Relaxed surfaces of BY4Se3 (R-3m)

Miller indices refer to the conventional cell with roughly a = 4.0 Å, c = 39.0 Å. A slab's termination, or an adsorbate's site, needn't be the most stable one. Unless it was free, the lattice is the bulk crystal's, which may come from another functional.

A (01-18) slab (4 B, 12 Se and 16 Y atoms, net moment 2 μB), relaxed in r2SCAN:
32
Lattice="3.9614 0 0 0 16.352 0 0 0 24.1737" pbc="T T F"
Se 1.981 2.487 7.394
Se 1.981 6.564 7.647
Se 1.981 14.683 7.673
Y 0 0.457 7.944
Y 0 4.531 7.854
Y 0 12.241 7.997
Y 0 8.827 8.155
B 1.981 10.619 8.168
Y 1.981 2.51 10.379
Se 0 4.61 10.586
Y 1.981 14.807 10.569
Se 0 0.493 10.723
Y 1.981 10.464 10.659
Y 1.981 6.888 10.775
B 0 8.644 10.755
Se 0 12.761 10.838
Se 1.981 2.669 13.336
B 1.981 6.786 13.419
Y 0 8.542 13.398
Y 0 4.966 13.515
Se 1.981 14.937 13.451
Y 0 0.623 13.605
Se 1.981 10.82 13.588
Y 0 12.92 13.795
B 0 4.811 16.006
Y 1.981 6.603 16.019
Y 1.981 3.189 16.177
Y 1.981 14.973 16.229
Y 1.981 10.899 16.319
Se 0 0.747 16.501
Se 0 8.866 16.527
Se 0 12.943 16.78

A (0 1 -1 11) slab (5 B, 15 Se and 20 Y atoms, net moment 1.6 μB), relaxed in r2SCAN with the first 15 atoms held:
40
Lattice="3.9614 0 0 1.9807 18.4912 0 0 0 27.3737" pbc="T T F"
Se 3.961 9.631 11.47
Y 1.981 11.85 11.969
B 3.961 13.645 12.074
Y 1.981 15.44 12.18
Se 3.961 17.659 12.679
Y 3.961 1.204 13.01
Se 1.981 3.232 13.332
Y 3.961 5.261 13.654
Se 1.981 7.298 13.984
Y 3.961 9.516 14.483
B 1.981 11.311 14.589
Y 3.961 13.106 14.695
Se 1.981 15.325 15.194
Y 3.961 17.362 15.524
Se 3.961 0.899 15.846
Se 1.981 4.177 7.564
Y 3.961 6.031 8.11
Se 1.981 8.147 8.062
Y 3.961 10.075 8.773
Se 1.981 12.064 8.793
Y 3.961 14.179 9.536
B 1.981 15.967 9.748
Y 3.961 17.587 9.811
Se 3.961 1.458 10.121
Y 1.981 3.521 10.277
Se 3.961 5.546 10.834
Y 1.981 7.61 11.042
Y 1.981 2.845 16.284
Se 3.961 4.915 16.45
Y 1.981 7.194 16.93
B 3.961 9.017 17.129
Y 1.981 10.809 17.125
Se 3.961 12.959 17.88
Y 1.981 14.962 17.897
Y 3.961 0.52 18.543
Se 3.961 16.918 18.573
Se 1.981 2.5 19.214
Y 3.961 4.867 19.29
B 1.981 6.536 19.382
Y 3.961 8.175 19.542
